Relaxed structures from a DFT study of AlI3 adsorbed on Al-terminated θ-CuAl2(001)

They can include metastable forms and reference structures, such as a clean host or a free molecule. Learned potentials proposed many of the starting structures, and made any amorphous part.

A slab (Al65Cu24I3), relaxed in rev-vdW-DF2 with the first 48 atoms held:
92
Lattice="12.0884 0 0 0 12.0884 0 0 0 25" pbc="T T F"
Al 3.979 0.957 6
Al 10.023 0.957 6
Al 0.957 2.065 6
Al 7.001 2.065 6
Al 5.088 3.979 6
Al 11.132 3.979 6
Al 2.065 5.088 6
Al 8.11 5.088 6
Al 3.979 7.001 6
Al 10.023 7.001 6
Al 0.957 8.11 6
Al 7.001 8.11 6
Al 5.088 10.023 6
Al 11.132 10.023 6
Al 2.065 11.132 6
Al 8.11 11.132 6
Cu 0 0 7.218
Cu 6.044 0 7.218
Cu 3.022 3.022 7.218
Cu 9.066 3.022 7.218
Cu 0 6.044 7.218
Cu 6.044 6.044 7.218
Cu 3.022 9.066 7.218
Cu 9.066 9.066 7.218
Al 2.065 0.957 8.435
Al 8.11 0.957 8.435
Al 5.088 2.065 8.435
Al 11.132 2.065 8.435
Al 0.957 3.979 8.435
Al 7.001 3.979 8.435
Al 3.979 5.088 8.435
Al 10.023 5.088 8.435
Al 2.065 7.001 8.435
Al 8.11 7.001 8.435
Al 5.088 8.11 8.435
Al 11.132 8.11 8.435
Al 0.957 10.023 8.435
Al 7.001 10.023 8.435
Al 3.979 11.132 8.435
Al 10.023 11.132 8.435
Cu 0 0 9.653
Cu 6.044 0 9.653
Cu 3.022 3.022 9.653
Cu 9.066 3.022 9.653
Cu 0 6.044 9.653
Cu 6.044 6.044 9.653
Cu 3.022 9.066 9.653
Cu 9.066 9.066 9.653
Al 3.967 0.953 10.822
Al 10.028 0.96 10.833
Al 0.949 2.104 10.788
Al 7.005 2.08 10.817
Al 5.108 3.979 10.819
Al 2.054 5.085 10.842
Al 8.128 5.09 10.791
Al 3.948 6.978 10.784
Al 10.012 6.975 10.795
Al 0.952 8.102 10.844
Al 6.984 8.107 10.831
Al 5.086 10.008 10.822
Al 11.145 10.003 10.796
Al 2.07 11.149 10.814
Al 8.123 11.145 10.817
Al 11.152 4.001 10.859
Cu 12.086 0.015 12.119
Cu 3.062 3.034 12.104
Cu 9.116 3.03 12.142
Cu 0.002 6.048 12.143
Cu 6.048 6.037 12.126
Cu 9.036 9.05 12.122
Cu 2.987 9.063 12.135
Cu 6.037 12.087 12.132
Al 11.309 2.189 13.038
Al 8.232 6.854 13.036
Al 8.152 0.918 13.102
Al 2.059 1.002 13.129
Al 5.165 2.127 13.096
Al 7.041 3.974 13.125
Al 3.893 5.201 13.053
Al 5.052 8.096 13.121
Al 11.112 8.128 13.101
Al 0.875 10.001 13.079
Al 6.916 9.956 13.084
Al 9.999 11.134 13.102
Al 3.898 11.197 13.087
Al 1.156 4.09 13.296
Al 10.12 5.018 13.348
Al 2.003 7.072 13.312
Al 1.127 4.737 15.758
I 10.498 4.727 16.111
I 1.623 7.397 16.083
I 2.244 3.434 17.617

A slab (Al65Cu24I3), relaxed in rev-vdW-DF2 with the first 48 atoms held:
92
Lattice="12.0884 0 0 0 12.0884 0 0 0 25" pbc="T T F"
Al 3.979 0.957 6
Al 10.023 0.957 6
Al 0.957 2.065 6
Al 7.001 2.065 6
Al 5.088 3.979 6
Al 11.132 3.979 6
Al 2.065 5.088 6
Al 8.11 5.088 6
Al 3.979 7.001 6
Al 10.023 7.001 6
Al 0.957 8.11 6
Al 7.001 8.11 6
Al 5.088 10.023 6
Al 11.132 10.023 6
Al 2.065 11.132 6
Al 8.11 11.132 6
Cu 0 0 7.218
Cu 6.044 0 7.218
Cu 3.022 3.022 7.218
Cu 9.066 3.022 7.218
Cu 0 6.044 7.218
Cu 6.044 6.044 7.218
Cu 3.022 9.066 7.218
Cu 9.066 9.066 7.218
Al 2.065 0.957 8.435
Al 8.11 0.957 8.435
Al 5.088 2.065 8.435
Al 11.132 2.065 8.435
Al 0.957 3.979 8.435
Al 7.001 3.979 8.435
Al 3.979 5.088 8.435
Al 10.023 5.088 8.435
Al 2.065 7.001 8.435
Al 8.11 7.001 8.435
Al 5.088 8.11 8.435
Al 11.132 8.11 8.435
Al 0.957 10.023 8.435
Al 7.001 10.023 8.435
Al 3.979 11.132 8.435
Al 10.023 11.132 8.435
Cu 0 0 9.653
Cu 6.044 0 9.653
Cu 3.022 3.022 9.653
Cu 9.066 3.022 9.653
Cu 0 6.044 9.653
Cu 6.044 6.044 9.653
Cu 3.022 9.066 9.653
Cu 9.066 9.066 9.653
Al 3.974 0.965 10.845
Al 10.006 0.96 10.831
Al 0.946 2.091 10.795
Al 6.971 2.087 10.784
Al 5.076 3.98 10.841
Al 11.151 3.976 10.79
Al 8.13 5.088 10.819
Al 3.972 6.963 10.788
Al 10.028 6.987 10.817
Al 0.962 8.106 10.833
Al 6.989 8.113 10.822
Al 5.092 10.006 10.814
Al 11.144 10.01 10.817
Al 8.107 11.147 10.822
Al 2.078 11.152 10.796
Al 2.085 5.066 10.859
Cu 6.009 0.003 12.135
Cu 12.058 0.016 12.122
Cu 3.024 3.019 12.143
Cu 9.07 3.03 12.126
Cu 0.051 6.036 12.143
Cu 6.085 6.032 12.104
Cu 3.02 9.052 12.119
Cu 9.059 9.068 12.132
Al 11.255 2.212 13.036
Al 2.244 6.878 13.037
Al 2.045 0.941 13.103
Al 8.073 0.972 13.122
Al 6.915 3.865 13.054
Al 10.064 5.092 13.124
Al 8.188 6.94 13.097
Al 5.08 8.062 13.13
Al 11.174 8.148 13.102
Al 0.933 10.021 13.102
Al 6.918 9.956 13.087
Al 3.895 11.155 13.078
Al 9.937 11.2 13.084
Al 5.026 1.995 13.313
Al 4.177 4.977 13.294
Al 1.054 4.048 13.35
Al 4.151 4.33 15.755
I 4.64 1.67 16.083
I 1.432 4.347 16.113
I 5.282 5.638 17.602

A slab (Al65Cu24I3), relaxed in rev-vdW-DF2 with the first 48 atoms held:
92
Lattice="12.0884 0 0 0 12.0884 0 0 0 25" pbc="T T F"
Al 3.979 0.957 6
Al 10.023 0.957 6
Al 0.957 2.065 6
Al 7.001 2.065 6
Al 5.088 3.979 6
Al 11.132 3.979 6
Al 2.065 5.088 6
Al 8.11 5.088 6
Al 3.979 7.001 6
Al 10.023 7.001 6
Al 0.957 8.11 6
Al 7.001 8.11 6
Al 5.088 10.023 6
Al 11.132 10.023 6
Al 2.065 11.132 6
Al 8.11 11.132 6
Cu 0 0 7.218
Cu 6.044 0 7.218
Cu 3.022 3.022 7.218
Cu 9.066 3.022 7.218
Cu 0 6.044 7.218
Cu 6.044 6.044 7.218
Cu 3.022 9.066 7.218
Cu 9.066 9.066 7.218
Al 2.065 0.957 8.435
Al 8.11 0.957 8.435
Al 5.088 2.065 8.435
Al 11.132 2.065 8.435
Al 0.957 3.979 8.435
Al 7.001 3.979 8.435
Al 3.979 5.088 8.435
Al 10.023 5.088 8.435
Al 2.065 7.001 8.435
Al 8.11 7.001 8.435
Al 5.088 8.11 8.435
Al 11.132 8.11 8.435
Al 0.957 10.023 8.435
Al 7.001 10.023 8.435
Al 3.979 11.132 8.435
Al 10.023 11.132 8.435
Cu 0 0 9.653
Cu 6.044 0 9.653
Cu 3.022 3.022 9.653
Cu 9.066 3.022 9.653
Cu 0 6.044 9.653
Cu 6.044 6.044 9.653
Cu 3.022 9.066 9.653
Cu 9.066 9.066 9.653
Al 3.952 0.943 10.8
Al 10.027 0.953 10.819
Al 0.965 2.075 10.825
Al 6.994 2.075 10.817
Al 5.107 3.974 10.818
Al 2.083 5.126 10.776
Al 8.123 5.092 10.802
Al 3.966 7.004 10.797
Al 10.001 6.982 10.797
Al 0.954 8.115 10.834
Al 6.981 8.117 10.824
Al 11.147 10.012 10.815
Al 2.062 11.142 10.81
Al 8.119 11.145 10.815
Al 11.154 3.983 10.854
Al 5.073 10.02 10.851
Cu 0.027 0.012 12.149
Cu 3.056 3.013 12.088
Cu 9.087 3.023 12.129
Cu 6.037 6.035 12.125
Cu 12.056 6.076 12.113
Cu 9.048 9.058 12.123
Cu 6.017 12.083 12.136
Cu 2.998 9.068 12.162
Al 11.217 2.131 13.049
Al 1.045 4.052 13.039
Al 3.867 5.187 13.029
Al 8.135 0.917 13.1
Al 5.131 2.111 13.102
Al 7.009 3.957 13.118
Al 8.197 6.889 13.052
Al 5.086 8.108 13.128
Al 11.123 8.134 13.111
Al 0.899 9.998 13.116
Al 6.939 9.971 13.095
Al 9.999 11.149 13.102
Al 3.794 11.297 13.063
Al 10.057 5.035 13.294
Al 1.982 7.044 13.305
Al 1.979 1.147 13.38
Al 0.927 4.397 15.498
I 10.411 4.455 16.125
I 1.951 2.05 16.316
I 1.719 6.84 16.292

A slab (Al65Cu24I3), relaxed in rev-vdW-DF2 with the first 48 atoms held:
92
Lattice="12.0884 0 0 0 12.0884 0 0 0 25" pbc="T T F"
Al 3.979 0.957 6
Al 10.023 0.957 6
Al 0.957 2.065 6
Al 7.001 2.065 6
Al 5.088 3.979 6
Al 11.132 3.979 6
Al 2.065 5.088 6
Al 8.11 5.088 6
Al 3.979 7.001 6
Al 10.023 7.001 6
Al 0.957 8.11 6
Al 7.001 8.11 6
Al 5.088 10.023 6
Al 11.132 10.023 6
Al 2.065 11.132 6
Al 8.11 11.132 6
Cu 0 0 7.218
Cu 6.044 0 7.218
Cu 3.022 3.022 7.218
Cu 9.066 3.022 7.218
Cu 0 6.044 7.218
Cu 6.044 6.044 7.218
Cu 3.022 9.066 7.218
Cu 9.066 9.066 7.218
Al 2.065 0.957 8.435
Al 8.11 0.957 8.435
Al 5.088 2.065 8.435
Al 11.132 2.065 8.435
Al 0.957 3.979 8.435
Al 7.001 3.979 8.435
Al 3.979 5.088 8.435
Al 10.023 5.088 8.435
Al 2.065 7.001 8.435
Al 8.11 7.001 8.435
Al 5.088 8.11 8.435
Al 11.132 8.11 8.435
Al 0.957 10.023 8.435
Al 7.001 10.023 8.435
Al 3.979 11.132 8.435
Al 10.023 11.132 8.435
Cu 0 0 9.653
Cu 6.044 0 9.653
Cu 3.022 3.022 9.653
Cu 9.066 3.022 9.653
Cu 0 6.044 9.653
Cu 6.044 6.044 9.653
Cu 3.022 9.066 9.653
Cu 9.066 9.066 9.653
Al 3.961 0.94 10.799
Al 10.011 0.934 10.804
Al 0.943 2.083 10.81
Al 6.994 2.066 10.835
Al 5.087 3.972 10.836
Al 11.139 3.975 10.816
Al 2.069 5.108 10.796
Al 8.118 5.096 10.813
Al 3.956 6.989 10.804
Al 10.019 6.997 10.817
Al 0.964 8.132 10.837
Al 6.997 8.117 10.816
Al 5.106 10.009 10.81
Al 11.154 10.031 10.837
Al 2.064 11.13 10.822
Al 8.13 11.135 10.796
Cu 12.063 0.013 12.119
Cu 3.013 3.032 12.128
Cu 9.059 3.001 12.132
Cu 6.023 6.037 12.132
Cu 0.005 6.065 12.131
Cu 3.035 9.042 12.119
Cu 9.087 9.072 12.13
Cu 6.053 12.079 12.128
Al 8.248 0.799 13.045
Al 3.819 5.228 13.045
Al 11.248 8.227 13.014
Al 2.087 0.936 13.096
Al 5.094 2.072 13.117
Al 11.169 2.109 13.101
Al 6.95 3.929 13.098
Al 0.933 3.987 13.116
Al 9.989 5.109 13.102
Al 8.13 6.966 13.102
Al 5.131 8.147 13.101
Al 7.009 10 13.116
Al 3.958 11.154 13.096
Al 1.105 10.171 13.212
Al 1.964 7.106 13.354
Al 10.126 11.032 13.352
Al 1.091 10.164 15.737
I 1.544 7.498 16.127
I 10.513 10.615 16.125
I 2.4 11.474 17.466

A slab (Al65Cu24I3), relaxed in rev-vdW-DF2 with the first 48 atoms held:
92
Lattice="12.0884 0 0 0 12.0884 0 0 0 25" pbc="T T F"
Al 3.979 0.957 6
Al 10.023 0.957 6
Al 0.957 2.065 6
Al 7.001 2.065 6
Al 5.088 3.979 6
Al 11.132 3.979 6
Al 2.065 5.088 6
Al 8.11 5.088 6
Al 3.979 7.001 6
Al 10.023 7.001 6
Al 0.957 8.11 6
Al 7.001 8.11 6
Al 5.088 10.023 6
Al 11.132 10.023 6
Al 2.065 11.132 6
Al 8.11 11.132 6
Cu 0 0 7.218
Cu 6.044 0 7.218
Cu 3.022 3.022 7.218
Cu 9.066 3.022 7.218
Cu 0 6.044 7.218
Cu 6.044 6.044 7.218
Cu 3.022 9.066 7.218
Cu 9.066 9.066 7.218
Al 2.065 0.957 8.435
Al 8.11 0.957 8.435
Al 5.088 2.065 8.435
Al 11.132 2.065 8.435
Al 0.957 3.979 8.435
Al 7.001 3.979 8.435
Al 3.979 5.088 8.435
Al 10.023 5.088 8.435
Al 2.065 7.001 8.435
Al 8.11 7.001 8.435
Al 5.088 8.11 8.435
Al 11.132 8.11 8.435
Al 0.957 10.023 8.435
Al 7.001 10.023 8.435
Al 3.979 11.132 8.435
Al 10.023 11.132 8.435
Cu 0 0 9.653
Cu 6.044 0 9.653
Cu 3.022 3.022 9.653
Cu 9.066 3.022 9.653
Cu 0 6.044 9.653
Cu 6.044 6.044 9.653
Cu 3.022 9.066 9.653
Cu 9.066 9.066 9.653
Al 3.935 0.937 10.797
Al 10.029 0.94 10.826
Al 6.98 2.071 10.817
Al 11.153 3.943 10.78
Al 5.085 3.966 10.822
Al 2.075 5.112 10.812
Al 8.121 5.089 10.823
Al 3.963 7.001 10.807
Al 10.022 6.993 10.832
Al 0.95 8.134 10.793
Al 6.986 8.117 10.819
Al 5.086 10.02 10.816
Al 11.157 10.018 10.793
Al 8.13 11.139 10.804
Al 0.974 2.037 10.875
Al 2.04 11.13 10.894
Cu 3.001 3.044 12.101
Cu 9.062 2.996 12.13
Cu 6.034 6.032 12.133
Cu 12.085 6.065 12.12
Cu 9.072 9.045 12.124
Cu 3.005 9.095 12.125
Cu 6.044 12.083 12.117
Cu 0.02 0.002 12.164
Al 0.823 3.926 13.018
Al 11.281 8.266 13.027
Al 8.153 0.865 13.072
Al 5.04 2.056 13.124
Al 6.928 3.899 13.089
Al 3.91 5.138 13.113
Al 10.011 5.081 13.106
Al 8.152 6.934 13.093
Al 2.075 7.026 13.124
Al 5.089 8.129 13.112
Al 6.968 9.976 13.092
Al 10.035 11.099 13.122
Al 3.934 11.214 13.078
Al 2.072 1.005 13.32
Al 11.013 1.983 13.279
Al 1.064 10.124 13.43
Al 1.051 2.332 15.258
I 1.581 10.358 15.984
I 10.675 1.683 16.11
I 2.013 4.334 16.543
